Relaxed structures: P4/mmm CoPt(001) on R-3m Ca2AsI(10-11)

9 cells of CoPt(001) on 2 of Ca2AsI(10-11), with [100] along [01-1-1]; the film is strained by +4.9% and −2.5% in the plane and −1.3% along its normal. The learned potential PET-MAD placed the film on the substrate, for up to three pairs of terminations. DFT then relaxed up to 6 Å on each side of the interface, with the rest of the substrate held and the rest of the film rigid, and the same atoms of each slab alone.

The interface (10 As, 20 Ca, 36 Co, 10 I and 36 Pt atoms), relaxed in r2SCAN+rVV10:
112
Lattice="-2.186 7.5104 0 -8.7439 0 0 0 0 46.08" pbc="T T F"
I -6.593 1.129 7.009
Ca -4.543 3.334 8.087
Ca -8.579 3.373 8.056
As -2.193 4.801 8.765
As -6.551 5.062 8.889
Ca -8.805 6.625 9.724
Ca -4.304 6.522 9.851
I -8.769 1.494 10.707
I -4.35 1.49 10.725
Ca -2.176 3.943 11.565
Ca -6.564 3.98 11.599
As -8.744 5.602 12.558
As -4.372 5.602 12.558
Ca -6.558 7.236 13.559
Ca -2.186 7.236 13.559
I -6.558 2.165 14.424
I -2.186 2.165 14.424
Ca -8.744 4.603 15.289
Ca -4.372 4.603 15.289
As -6.558 6.238 16.29
As -2.186 6.238 16.29
Ca -6.558 0.362 17.292
Ca -2.186 0.362 17.292
I -8.744 2.801 18.156
I -4.372 2.801 18.156
Ca -6.558 5.239 19.021
Ca -2.186 5.239 19.021
As -8.735 6.857 20.037
As -4.38 6.818 20.082
Ca -4.341 0.972 20.751
Ca -8.772 0.856 21.112
I -2.319 3.316 21.619
I -6.468 3.434 21.598
Ca -8.628 5.833 22.742
Ca -4.046 5.272 23.745
As -10.761 7.352 23.855
Ca -2.324 1.276 24.073
Ca -6.256 1.806 24.164
As -6.742 6.985 24.641
I -8.938 3.54 24.674
Co -2.796 6.944 26.209
Co -4.711 3.506 26.33
Co -2.292 4.207 26.323
Co -7.812 5.308 26.327
Co -5.302 6.047 26.335
Co -6.474 0.186 26.375
Co -3.894 1.134 26.389
Co -1.349 1.926 26.538
Co -7.24 2.779 26.521
Pt -9.8 6.006 27.971
Pt -8.28 1.02 28.091
Pt -3.7 5.218 28.132
Pt -2.218 0.206 28.182
Pt -5.62 1.863 28.191
Pt -6.337 4.392 28.226
Pt -3.009 2.7 28.282
Pt -9.025 3.558 28.262
Pt -7.073 6.879 28.266
Co -6.635 0.195 30.005
Co -3.926 1.037 30.042
Co -1.229 1.863 30.015
Co -7.338 2.68 30.005
Co -4.657 3.574 30.041
Co -2.008 4.44 30.004
Co -8.127 5.242 30.005
Co -5.359 6.045 30.047
Co -2.686 6.86 29.966
Pt -2.232 0.21 31.837
Pt -8.305 1.044 31.837
Pt -5.633 1.879 31.837
Pt -2.961 2.713 31.837
Pt -9.033 3.548 31.837
Pt -6.362 4.382 31.837
Pt -3.69 5.216 31.837
Pt -9.762 6.051 31.837
Pt -7.09 6.885 31.837
Co -6.604 0.21 33.669
Co -3.933 1.044 33.669
Co -1.261 1.879 33.669
Co -7.333 2.713 33.669
Co -4.661 3.548 33.669
Co -1.99 4.382 33.669
Co -8.062 5.216 33.669
Co -5.39 6.051 33.669
Co -2.718 6.885 33.669
Pt -2.232 0.21 35.5
Pt -8.305 1.044 35.5
Pt -5.633 1.879 35.5
Pt -2.961 2.713 35.5
Pt -9.033 3.548 35.5
Pt -6.362 4.382 35.5
Pt -3.69 5.216 35.5
Pt -9.762 6.051 35.5
Pt -7.09 6.885 35.5
Co -6.604 0.21 37.332
Co -3.933 1.044 37.332
Co -1.261 1.879 37.332
Co -7.333 2.713 37.332
Co -4.661 3.548 37.332
Co -1.99 4.382 37.332
Co -8.062 5.216 37.332
Co -5.39 6.051 37.332
Co -2.718 6.885 37.332
Pt -2.232 0.21 39.164
Pt -8.305 1.044 39.164
Pt -5.633 1.879 39.164
Pt -2.961 2.713 39.164
Pt -9.033 3.548 39.164
Pt -6.362 4.382 39.164
Pt -3.69 5.216 39.164
Pt -9.762 6.051 39.164
Pt -7.09 6.885 39.164

The slab of R-3m Ca2AsI(10-11) alone (10 As, 20 Ca and 10 I atoms), relaxed in r2SCAN+rVV10:
40
Lattice="-2.186 7.5104 0 -8.7439 0 0 0 0 32" pbc="T T F"
I -6.593 1.129 6.723
Ca -4.543 3.334 7.801
Ca -8.579 3.373 7.769
As -2.193 4.801 8.479
As -6.551 5.062 8.603
Ca -8.805 6.625 9.438
Ca -4.304 6.522 9.564
I -8.769 1.494 10.421
I -4.35 1.49 10.438
Ca -2.176 3.943 11.278
Ca -6.564 3.98 11.312
As -8.744 5.602 12.271
As -4.372 5.602 12.271
Ca -6.558 7.236 13.273
Ca -2.186 7.236 13.273
I -6.558 2.165 14.137
I -2.186 2.165 14.137
Ca -8.744 4.603 15.002
Ca -4.372 4.603 15.002
As -6.558 6.238 16.004
As -2.186 6.238 16.004
Ca -6.558 0.362 17.005
Ca -2.186 0.362 17.005
I -8.744 2.801 17.87
I -4.372 2.801 17.87
Ca -6.558 5.239 18.734
Ca -2.186 5.239 18.734
As -4.385 6.88 19.715
As -8.731 6.849 19.753
Ca -8.733 0.961 20.703
Ca -4.385 1.014 20.731
I -6.532 3.472 21.591
I -2.21 3.468 21.564
Ca -4.433 5.952 22.427
Ca -8.691 5.853 22.578
As -2.2 7.415 23.419
As -4.364 0.157 23.534
Ca -6.716 1.589 24.241
Ca -2.029 1.632 24.212
I -8.716 3.823 25.276

The strained slab of P4/mmm CoPt(001) alone (36 Co and 36 Pt atoms), relaxed in r2SCAN+rVV10:
72
Lattice="-2.186 7.5104 0 -8.7439 0 0 0 0 25.92" pbc="T T F"
Co -6.617 0.216 6.593
Co -3.945 1.05 6.593
Co -1.274 1.885 6.593
Co -7.346 2.719 6.593
Co -4.674 3.554 6.593
Co -2.002 4.388 6.593
Co -8.074 5.223 6.593
Co -5.403 6.057 6.593
Co -2.731 6.892 6.593
Pt -2.245 0.216 8.375
Pt -8.317 1.05 8.375
Pt -5.645 1.885 8.375
Pt -2.974 2.719 8.375
Pt -9.046 3.554 8.375
Pt -6.374 4.388 8.375
Pt -3.702 5.223 8.375
Pt -9.774 6.057 8.375
Pt -7.103 6.892 8.375
Co -6.617 0.216 10.209
Co -3.945 1.05 10.209
Co -1.274 1.885 10.209
Co -7.346 2.719 10.209
Co -4.674 3.554 10.209
Co -2.002 4.388 10.209
Co -8.074 5.223 10.209
Co -5.403 6.057 10.209
Co -2.731 6.892 10.209
Pt -2.245 0.216 12.044
Pt -8.317 1.05 12.044
Pt -5.645 1.885 12.044
Pt -2.974 2.719 12.044
Pt -9.046 3.554 12.044
Pt -6.374 4.388 12.044
Pt -3.702 5.223 12.044
Pt -9.774 6.057 12.044
Pt -7.103 6.892 12.044
Co -6.617 0.216 13.876
Co -3.945 1.05 13.876
Co -1.274 1.885 13.876
Co -7.346 2.719 13.876
Co -4.674 3.554 13.876
Co -2.002 4.388 13.876
Co -8.074 5.223 13.876
Co -5.403 6.057 13.876
Co -2.731 6.892 13.876
Pt -2.245 0.216 15.708
Pt -8.317 1.05 15.708
Pt -5.645 1.885 15.708
Pt -2.974 2.719 15.708
Pt -9.046 3.554 15.708
Pt -6.374 4.388 15.708
Pt -3.702 5.223 15.708
Pt -9.774 6.057 15.708
Pt -7.103 6.892 15.708
Co -6.617 0.216 17.539
Co -3.945 1.05 17.539
Co -1.274 1.885 17.539
Co -7.346 2.719 17.539
Co -4.674 3.554 17.539
Co -2.002 4.388 17.539
Co -8.074 5.223 17.539
Co -5.403 6.057 17.539
Co -2.731 6.892 17.539
Pt -2.245 0.216 19.371
Pt -8.317 1.05 19.371
Pt -5.645 1.885 19.371
Pt -2.974 2.719 19.371
Pt -9.046 3.554 19.371
Pt -6.374 4.388 19.371
Pt -3.702 5.223 19.371
Pt -9.774 6.057 19.371
Pt -7.103 6.892 19.371

The interface (10 As, 20 Ca, 36 Co, 10 I and 36 Pt atoms), relaxed in r2SCAN+rVV10:
112
Lattice="-2.186 7.5104 0 -8.7439 0 0 0 0 46.08" pbc="T T F"
I -6.593 1.129 6.725
Ca -4.543 3.334 7.803
Ca -8.579 3.373 7.771
As -2.193 4.801 8.481
As -6.551 5.062 8.605
Ca -8.805 6.625 9.44
Ca -4.304 6.522 9.566
I -8.769 1.494 10.422
I -4.35 1.49 10.44
Ca -2.176 3.943 11.28
Ca -6.564 3.98 11.314
As -8.744 5.602 12.273
As -4.372 5.602 12.273
Ca -6.558 7.236 13.275
Ca -2.186 7.236 13.275
I -6.558 2.165 14.139
I -2.186 2.165 14.139
Ca -8.744 4.603 15.004
Ca -4.372 4.603 15.004
As -6.558 6.238 16.006
As -2.186 6.238 16.006
Ca -6.558 0.362 17.007
Ca -2.186 0.362 17.007
I -8.744 2.801 17.872
I -4.372 2.801 17.872
Ca -6.558 5.239 18.736
Ca -2.186 5.239 18.736
As -4.352 6.889 19.727
As -8.766 6.756 19.937
Ca -8.781 1.043 20.52
Ca -4.322 0.844 20.695
I -6.322 3.311 21.276
I -2.571 3.471 21.32
Ca -8.762 5.047 22.451
I -8.852 1.969 23.466
As -6.685 6.134 24.116
Ca -4.488 4.128 24.177
Ca -2.276 0.26 24.444
Ca -6.319 0.813 24.432
As -1.717 5.116 24.987
Pt -6.124 5.01 26.445
Pt -4.539 0.036 26.506
Pt -5.359 2.528 26.547
Pt -2.693 3.301 26.477
Pt -8.726 4.157 26.506
Pt -3.456 5.9 26.539
Pt -9.443 6.713 26.585
Pt -7.966 1.697 26.753
Pt -1.918 0.885 27.017
Co -4.427 4.194 28.312
Co -7.734 5.857 28.333
Co -6.216 0.829 28.378
Co -3.812 1.688 28.38
Co -0.883 2.677 28.425
Co -7.009 3.426 28.372
Co -1.68 4.989 28.388
Co -5.171 6.572 28.409
Co -2.293 7.455 28.423
Pt -4.584 0.02 30.243
Pt -1.916 0.861 30.166
Pt -8.001 1.692 30.228
Pt -5.348 2.524 30.244
Pt -2.693 3.348 30.177
Pt -3.388 5.859 30.216
Pt -9.425 6.702 30.239
Pt -8.721 4.204 30.251
Pt -6.064 5.021 30.253
Co -0.229 0.019 32.039
Co -6.301 0.854 32.039
Co -3.629 1.688 32.039
Co -0.958 2.523 32.039
Co -7.03 3.357 32.039
Co -4.358 4.192 32.039
Co -1.686 5.026 32.039
Co -7.758 5.861 32.039
Co -5.087 6.695 32.039
Pt -4.601 0.019 33.871
Pt -1.929 0.854 33.871
Pt -8.001 1.688 33.871
Pt -5.33 2.523 33.871
Pt -2.658 3.357 33.871
Pt -8.73 4.192 33.871
Pt -6.058 5.026 33.871
Pt -3.386 5.861 33.871
Pt -9.459 6.695 33.871
Co -0.229 0.019 35.703
Co -6.301 0.854 35.703
Co -3.629 1.688 35.703
Co -0.958 2.523 35.703
Co -7.03 3.357 35.703
Co -4.358 4.192 35.703
Co -1.686 5.026 35.703
Co -7.758 5.861 35.703
Co -5.087 6.695 35.703
Pt -4.601 0.019 37.534
Pt -1.929 0.854 37.534
Pt -8.001 1.688 37.534
Pt -5.33 2.523 37.534
Pt -2.658 3.357 37.534
Pt -8.73 4.192 37.534
Pt -6.058 5.026 37.534
Pt -3.386 5.861 37.534
Pt -9.459 6.695 37.534
Co -0.229 0.019 39.366
Co -6.301 0.854 39.366
Co -3.629 1.688 39.366
Co -0.958 2.523 39.366
Co -7.03 3.357 39.366
Co -4.358 4.192 39.366
Co -1.686 5.026 39.366
Co -7.758 5.861 39.366
Co -5.087 6.695 39.366

The strained slab of P4/mmm CoPt(001) alone (36 Co and 36 Pt atoms), relaxed in r2SCAN+rVV10:
72
Lattice="-2.186 7.5104 0 -8.7439 0 0 0 0 25.92" pbc="T T F"
Pt -4.611 0.029 6.608
Pt -1.939 0.863 6.608
Pt -8.011 1.698 6.607
Pt -5.339 2.532 6.607
Pt -2.668 3.367 6.607
Pt -8.74 4.201 6.607
Pt -6.068 5.036 6.607
Pt -3.396 5.87 6.607
Pt -9.469 6.705 6.608
Co -0.239 0.029 8.348
Co -6.311 0.863 8.348
Co -3.639 1.698 8.348
Co -0.968 2.532 8.348
Co -7.04 3.367 8.348
Co -4.368 4.201 8.348
Co -1.696 5.036 8.348
Co -7.768 5.87 8.348
Co -5.096 6.705 8.348
Pt -4.611 0.029 10.239
Pt -1.939 0.863 10.239
Pt -8.011 1.697 10.239
Pt -5.34 2.532 10.239
Pt -2.668 3.366 10.239
Pt -8.74 4.201 10.239
Pt -6.068 5.036 10.239
Pt -3.396 5.87 10.239
Pt -9.468 6.705 10.239
Co -0.239 0.029 12.044
Co -6.311 0.863 12.044
Co -3.639 1.697 12.044
Co -0.968 2.532 12.044
Co -7.04 3.366 12.044
Co -4.368 4.201 12.044
Co -1.696 5.035 12.044
Co -7.768 5.87 12.044
Co -5.097 6.705 12.044
Pt -4.611 0.029 13.876
Pt -1.939 0.863 13.876
Pt -8.011 1.697 13.876
Pt -5.34 2.532 13.876
Pt -2.668 3.366 13.876
Pt -8.74 4.201 13.876
Pt -6.068 5.035 13.876
Pt -3.396 5.87 13.876
Pt -9.469 6.705 13.876
Co -0.239 0.029 15.708
Co -6.311 0.863 15.708
Co -3.639 1.697 15.708
Co -0.968 2.532 15.708
Co -7.04 3.366 15.708
Co -4.368 4.201 15.708
Co -1.696 5.035 15.708
Co -7.768 5.87 15.708
Co -5.097 6.705 15.708
Pt -4.611 0.029 17.539
Pt -1.939 0.863 17.539
Pt -8.011 1.697 17.539
Pt -5.34 2.532 17.539
Pt -2.668 3.366 17.539
Pt -8.74 4.201 17.539
Pt -6.068 5.035 17.539
Pt -3.396 5.87 17.539
Pt -9.469 6.705 17.539
Co -0.239 0.029 19.371
Co -6.311 0.863 19.371
Co -3.639 1.697 19.371
Co -0.968 2.532 19.371
Co -7.04 3.366 19.371
Co -4.368 4.201 19.371
Co -1.696 5.035 19.371
Co -7.768 5.87 19.371
Co -5.097 6.705 19.371
